Relaxed structures: Fm-3m MgO(100) on Ia-3 AgSbF6(100)

10 cells of MgO(100) on 1 of AgSbF6(100), with [021] along [001]; the film is strained by +2.5% and +2.5% in the plane and −1.1% along its normal. The learned potential PET-MAD placed the film on the substrate, for up to three pairs of terminations. DFT then relaxed up to 6 Å on each side of the interface, with the rest of the substrate held and the rest of the film rigid, and the same atoms of each slab alone.

The interface (16 Ag, 96 F, 90 Mg, 90 O and 16 Sb atoms), relaxed in r2SCAN+rVV10:
308
Lattice="9.5874 0 0 0 9.5874 0 0 0 50.4" pbc="T T F"
Ag 7.085 2.76 7.149
F 8.573 4.522 7.115
F 5.803 5.048 7.101
F 3.6 0.522 7.189
Ag 7.288 6.815 7.178
F 1.196 9.054 7.195
F 9.157 1.594 7.417
F 5.216 7.994 7.399
F 4.161 3.137 7.599
F 0.634 6.43 7.594
F 6.161 0.838 7.819
F 8.225 8.738 7.824
F 1.476 3.79 7.925
F 3.311 5.788 7.932
Sb 0.107 0.149 8.542
Sb 4.688 9.434 8.537
Sb 4.628 4.653 8.604
Sb 0.164 4.925 8.609
F 1.503 1.18 9.308
F 6.129 3.644 9.286
F 8.264 5.944 9.307
F 3.296 8.403 9.307
F 8.998 3.462 9.577
F 5.382 6.12 9.569
F 4.327 1.299 9.722
F 0.467 8.282 9.722
F 8.48 0.787 9.882
F 5.905 8.799 9.874
F 3.61 4.159 10.124
F 1.195 5.427 10.118
Ag 7.347 2.514 11.116
Ag 7.018 7.061 11.121
Ag 2.613 2.215 11.166
Ag 2.176 7.374 11.169
F 1.093 0.587 12.024
F 5.887 4.206 12.024
F 8.494 5.381 12.024
F 3.7 9 12.024
F 5.381 1.442 12.372
F 0.587 3.352 12.372
F 4.206 6.236 12.372
F 9 8.146 12.372
F 8.146 1.093 12.878
F 3.352 3.7 12.878
F 1.442 5.887 12.878
F 6.236 8.494 12.878
Sb 0 0 13.465
Sb 4.794 0 13.465
Sb 0 4.794 13.465
Sb 4.794 4.794 13.465
F 3.352 1.093 14.053
F 8.146 3.7 14.053
F 6.236 5.887 14.053
F 1.442 8.494 14.053
F 0.587 1.442 14.559
F 5.381 3.352 14.559
F 9 6.236 14.559
F 4.207 8.146 14.559
F 5.887 0.587 14.907
F 1.093 4.207 14.907
F 3.7 5.381 14.907
F 8.494 9 14.907
Ag 2.397 2.397 15.862
Ag 7.191 2.397 15.862
Ag 2.397 7.191 15.862
Ag 7.191 7.191 15.862
F 3.7 0.587 16.817
F 8.494 4.206 16.817
F 5.887 5.381 16.817
F 1.093 9 16.817
F 9 1.442 17.166
F 4.207 3.352 17.166
F 0.587 6.236 17.166
F 5.381 8.146 17.166
F 6.236 1.093 17.672
F 1.442 3.7 17.672
F 3.352 5.887 17.672
F 8.146 8.494 17.672
Sb 0 0 18.259
Sb 4.794 0 18.259
Sb 0 4.794 18.259
Sb 4.794 4.794 18.259
F 1.442 1.093 18.846
F 6.236 3.7 18.846
F 8.146 5.887 18.846
F 3.352 8.494 18.846
F 4.206 1.442 19.352
F 9 3.352 19.352
F 5.381 6.236 19.352
F 0.587 8.146 19.352
F 8.494 0.587 19.701
F 3.7 4.207 19.701
F 1.093 5.381 19.701
F 5.887 9 19.701
Ag 6.94 2.146 20.519
Ag 2.184 2.599 20.547
Ag 7.44 7.435 20.523
Ag 2.6 7.011 20.559
F 5.959 4.094 21.453
F 8.433 5.501 21.477
F 1.068 0.965 21.883
F 3.749 8.618 21.916
F 5.278 1.186 22.003
F 9.112 8.405 21.999
F 0.776 3.742 22.147
F 4.029 5.856 22.138
F 8.01 1.184 22.457
F 3.583 3.308 22.476
F 1.221 6.295 22.482
F 6.404 8.418 22.462
Sb 5.001 4.486 23.036
Sb 9.4 5.112 23.055
Sb 9.474 0.243 23.197
Sb 4.94 9.352 23.213
F 6.256 5.765 23.539
F 8.157 3.831 23.578
F 3.47 0.743 23.901
F 1.36 8.848 23.872
F 5.755 3.082 24.011
F 8.648 6.512 24.04
F 0.231 1.764 24.294
F 4.623 7.829 24.317
F 5.992 0.502 24.596
Ag 2.431 2.734 24.625
F 0.929 4.771 24.585
F 3.911 4.837 24.582
Ag 2.405 6.874 24.623
F 8.439 9.104 24.597
O 1.968 3.348 26.73
O 2.898 6.269 26.728
O 1.01 0.503 26.817
Mg 5.819 0.506 26.753
O 7.707 1.465 26.806
O 4.808 2.411 26.793
Mg 9.575 2.368 26.793
Mg 6.759 3.363 26.78
Mg 3.946 4.335 26.79
O 8.654 4.32 26.782
Mg 0.921 5.279 26.793
O 5.8 5.295 26.779
Mg 7.696 6.253 26.778
O 0.06 7.205 26.792
Mg 4.879 7.247 26.788
O 6.748 8.15 26.806
O 3.858 9.114 26.819
Mg 8.636 9.109 26.753
Mg 2.96 1.373 26.906
Mg 1.91 8.243 26.907
O 3.858 4.341 28.849
O 1.01 5.274 28.85
Mg 0.971 0.506 28.889
O 5.788 0.494 28.87
Mg 7.698 1.447 28.86
O 2.913 1.457 28.902
O 0.047 2.42 28.868
Mg 4.845 2.412 28.867
Mg 1.957 3.368 28.869
O 6.741 3.373 28.871
Mg 8.654 4.322 28.857
Mg 5.801 5.294 28.856
Mg 2.912 6.248 28.868
O 7.714 6.243 28.87
Mg 0.023 7.204 28.867
O 4.821 7.196 28.866
O 1.955 8.159 28.902
Mg 6.757 8.168 28.859
Mg 3.898 9.11 28.889
O 8.668 9.122 28.87
O 0.992 0.496 30.948
Mg 5.793 0.494 30.942
Mg 2.915 1.454 30.95
O 7.708 1.454 30.94
Mg 0.034 2.415 30.943
O 4.831 2.416 30.941
O 1.956 3.373 30.941
Mg 6.748 3.371 30.94
Mg 3.873 4.331 30.939
O 8.668 4.328 30.938
Mg 0.996 5.285 30.939
O 5.788 5.287 30.938
O 2.913 6.242 30.941
Mg 7.708 6.244 30.94
O 0.037 7.199 30.941
Mg 4.834 7.2 30.942
Mg 1.953 8.162 30.95
O 6.748 8.162 30.94
O 3.876 9.12 30.948
Mg 8.663 9.121 30.942
Mg 0.996 0.493 33.014
O 5.79 0.493 33.014
O 2.913 1.452 33.014
Mg 7.707 1.452 33.014
O 0.037 2.411 33.014
Mg 4.831 2.411 33.014
Mg 1.955 3.37 33.014
O 6.748 3.37 33.014
O 3.872 4.328 33.014
Mg 8.666 4.328 33.014
O 0.996 5.287 33.014
Mg 5.79 5.287 33.014
Mg 2.913 6.246 33.014
O 7.707 6.246 33.014
Mg 0.037 7.205 33.014
O 4.831 7.205 33.014
O 1.955 8.163 33.014
Mg 6.748 8.163 33.014
Mg 3.872 9.122 33.014
O 8.666 9.122 33.014
O 0.996 0.493 35.084
Mg 5.79 0.493 35.084
Mg 2.913 1.452 35.084
O 7.707 1.452 35.084
Mg 0.037 2.411 35.084
O 4.831 2.411 35.084
O 1.955 3.37 35.084
Mg 6.748 3.37 35.084
Mg 3.872 4.328 35.084
O 8.666 4.328 35.084
Mg 0.996 5.287 35.084
O 5.79 5.287 35.084
O 2.913 6.246 35.084
Mg 7.707 6.246 35.084
O 0.037 7.205 35.084
Mg 4.831 7.205 35.084
Mg 1.955 8.163 35.084
O 6.748 8.163 35.084
O 3.872 9.122 35.084
Mg 8.666 9.122 35.084
Mg 0.996 0.493 37.153
O 5.79 0.493 37.153
O 2.913 1.452 37.153
Mg 7.707 1.452 37.153
O 0.037 2.411 37.153
Mg 4.831 2.411 37.153
Mg 1.955 3.37 37.153
O 6.748 3.37 37.153
O 3.872 4.328 37.153
Mg 8.666 4.328 37.153
O 0.996 5.287 37.153
Mg 5.79 5.287 37.153
Mg 2.913 6.246 37.153
O 7.707 6.246 37.153
Mg 0.037 7.205 37.153
O 4.831 7.205 37.153
O 1.955 8.163 37.153
Mg 6.748 8.163 37.153
Mg 3.872 9.122 37.153
O 8.666 9.122 37.153
O 0.994 0.494 39.211
Mg 5.786 0.494 39.226
Mg 2.91 1.453 39.226
O 7.705 1.453 39.211
Mg 0.034 2.412 39.226
O 4.829 2.411 39.211
O 1.953 3.37 39.211
Mg 6.745 3.37 39.226
Mg 3.869 4.329 39.226
O 8.664 4.329 39.211
Mg 0.993 5.288 39.226
O 5.788 5.288 39.211
O 2.912 6.246 39.211
Mg 7.704 6.247 39.226
O 0.035 7.205 39.211
Mg 4.827 7.205 39.226
Mg 1.951 8.164 39.226
O 6.746 8.164 39.211
O 3.87 9.123 39.211
Mg 8.662 9.123 39.226
Mg 0.994 0.493 41.296
O 5.787 0.494 41.278
O 2.91 1.452 41.278
Mg 7.705 1.452 41.296
O 0.034 2.411 41.278
Mg 4.829 2.411 41.296
Mg 1.953 3.369 41.296
O 6.745 3.37 41.278
O 3.869 4.329 41.278
Mg 8.664 4.328 41.296
O 0.993 5.287 41.278
Mg 5.788 5.287 41.296
Mg 2.912 6.246 41.296
O 7.704 6.246 41.278
Mg 0.035 7.204 41.296
O 4.828 7.205 41.278
O 1.952 8.164 41.278
Mg 6.746 8.163 41.296
Mg 3.87 9.122 41.296
O 8.663 9.122 41.278
O 0.994 0.494 43.38
Mg 5.787 0.494 43.357
Mg 2.911 1.453 43.357
O 7.705 1.452 43.38
Mg 0.035 2.411 43.357
O 4.829 2.411 43.38
O 1.952 3.37 43.38
Mg 6.746 3.37 43.357
Mg 3.87 4.329 43.357
O 8.664 4.329 43.38
Mg 0.993 5.288 43.357
O 5.787 5.287 43.38
O 2.911 6.246 43.38
Mg 7.705 6.246 43.357
O 0.035 7.205 43.38
Mg 4.828 7.205 43.357
Mg 1.952 8.164 43.357
O 6.746 8.164 43.38
O 3.87 9.122 43.38
Mg 8.663 9.123 43.357

The strained slab of Fm-3m MgO(100) alone (90 Mg and 90 O atoms), relaxed in r2SCAN+rVV10:
180
Lattice="9.5874 0 0 0 9.5874 0 0 0 30.24" pbc="T T F"
O 1.001 0.492 6.809
O 7.712 1.451 6.809
O 4.836 2.41 6.809
O 1.96 3.368 6.809
O 8.671 4.327 6.809
O 5.795 5.286 6.809
O 2.919 6.245 6.809
O 0.042 7.203 6.809
O 6.754 8.162 6.809
O 3.877 9.121 6.809
Mg 5.795 0.492 6.853
Mg 2.919 1.451 6.853
Mg 0.042 2.41 6.853
Mg 6.754 3.368 6.853
Mg 3.877 4.327 6.853
Mg 1.001 5.286 6.853
Mg 7.712 6.245 6.853
Mg 4.836 7.203 6.853
Mg 1.96 8.162 6.853
Mg 8.671 9.121 6.853
Mg 1.001 0.492 8.901
O 5.795 0.492 8.909
O 2.919 1.451 8.909
Mg 7.712 1.451 8.901
O 0.043 2.409 8.909
Mg 4.836 2.409 8.901
Mg 1.96 3.368 8.901
O 6.754 3.368 8.909
O 3.877 4.327 8.909
Mg 8.671 4.327 8.901
O 1.001 5.286 8.909
Mg 5.795 5.286 8.901
Mg 2.919 6.245 8.901
O 7.712 6.245 8.909
Mg 0.042 7.203 8.901
O 4.836 7.203 8.909
O 1.96 8.162 8.909
Mg 6.754 8.162 8.901
Mg 3.877 9.121 8.901
O 8.671 9.121 8.909
O 1.001 0.492 10.978
Mg 5.795 0.492 10.979
Mg 2.919 1.451 10.979
O 7.713 1.451 10.978
Mg 0.043 2.409 10.979
O 4.836 2.409 10.978
O 1.96 3.368 10.978
Mg 6.754 3.368 10.979
Mg 3.878 4.327 10.979
O 8.671 4.327 10.978
Mg 1.001 5.286 10.979
O 5.795 5.286 10.978
O 2.919 6.245 10.978
Mg 7.713 6.244 10.979
O 0.043 7.203 10.978
Mg 4.836 7.203 10.979
Mg 1.96 8.162 10.979
O 6.754 8.162 10.978
O 3.878 9.121 10.978
Mg 8.671 9.121 10.979
Mg 1.001 0.492 13.051
O 5.795 0.492 13.051
O 2.919 1.451 13.051
Mg 7.713 1.451 13.051
O 0.043 2.409 13.051
Mg 4.836 2.409 13.051
Mg 1.96 3.368 13.051
O 6.754 3.368 13.051
O 3.878 4.327 13.051
Mg 8.671 4.327 13.051
O 1.001 5.286 13.051
Mg 5.795 5.286 13.051
Mg 2.919 6.244 13.051
O 7.713 6.244 13.051
Mg 0.043 7.203 13.051
O 4.836 7.203 13.051
O 1.96 8.162 13.051
Mg 6.754 8.162 13.051
Mg 3.878 9.121 13.051
O 8.671 9.121 13.051
O 1.001 0.492 15.12
Mg 5.795 0.492 15.12
Mg 2.919 1.451 15.12
O 7.713 1.451 15.12
Mg 0.043 2.409 15.12
O 4.836 2.409 15.12
O 1.96 3.368 15.12
Mg 6.754 3.368 15.12
Mg 3.878 4.327 15.12
O 8.671 4.327 15.12
Mg 1.001 5.286 15.12
O 5.795 5.286 15.12
O 2.919 6.244 15.12
Mg 7.713 6.244 15.12
O 0.043 7.203 15.12
Mg 4.836 7.203 15.12
Mg 1.96 8.162 15.12
O 6.754 8.162 15.12
O 3.878 9.121 15.12
Mg 8.671 9.121 15.12
Mg 1.001 0.492 17.19
O 5.795 0.492 17.19
O 2.919 1.451 17.19
Mg 7.713 1.451 17.19
O 0.043 2.409 17.19
Mg 4.836 2.409 17.19
Mg 1.96 3.368 17.19
O 6.754 3.368 17.19
O 3.878 4.327 17.19
Mg 8.671 4.327 17.19
O 1.001 5.286 17.19
Mg 5.795 5.286 17.19
Mg 2.919 6.244 17.19
O 7.713 6.244 17.19
Mg 0.043 7.203 17.19
O 4.836 7.203 17.19
O 1.96 8.162 17.19
Mg 6.754 8.162 17.19
Mg 3.878 9.121 17.19
O 8.671 9.121 17.19
O 0.999 0.492 19.247
O 7.711 1.451 19.247
O 4.834 2.41 19.247
O 1.958 3.369 19.247
O 8.669 4.327 19.247
O 5.793 5.286 19.247
O 2.917 6.245 19.247
O 0.041 7.204 19.247
O 6.752 8.162 19.247
O 3.876 9.121 19.247
Mg 5.792 0.493 19.262
Mg 2.915 1.451 19.262
Mg 0.039 2.41 19.262
Mg 6.75 3.369 19.262
Mg 3.874 4.327 19.262
Mg 0.998 5.286 19.262
Mg 7.709 6.245 19.262
Mg 4.833 7.204 19.262
Mg 1.957 8.162 19.262
Mg 8.668 9.121 19.262
Mg 0.999 0.492 21.332
O 5.792 0.492 21.315
O 2.916 1.451 21.315
Mg 7.711 1.45 21.332
O 0.04 2.41 21.315
Mg 4.834 2.409 21.332
Mg 1.958 3.368 21.332
O 6.751 3.369 21.315
O 3.874 4.327 21.315
Mg 8.669 4.327 21.332
O 0.998 5.286 21.315
Mg 5.793 5.285 21.332
Mg 2.917 6.244 21.332
O 7.71 6.245 21.315
Mg 0.041 7.203 21.332
O 4.833 7.204 21.315
O 1.957 8.162 21.315
Mg 6.752 8.162 21.332
Mg 3.876 9.12 21.332
O 8.668 9.121 21.315
O 0.999 0.492 23.416
Mg 5.793 0.492 23.393
Mg 2.916 1.451 23.393
O 7.71 1.451 23.416
Mg 0.04 2.41 23.393
O 4.834 2.41 23.416
O 1.958 3.368 23.416
Mg 6.751 3.369 23.393
Mg 3.875 4.327 23.393
O 8.669 4.327 23.416
Mg 0.999 5.286 23.393
O 5.793 5.286 23.416
O 2.917 6.245 23.416
Mg 7.71 6.245 23.393
O 0.04 7.203 23.416
Mg 4.834 7.204 23.393
Mg 1.958 8.162 23.393
O 6.751 8.162 23.416
O 3.875 9.121 23.416
Mg 8.669 9.121 23.393
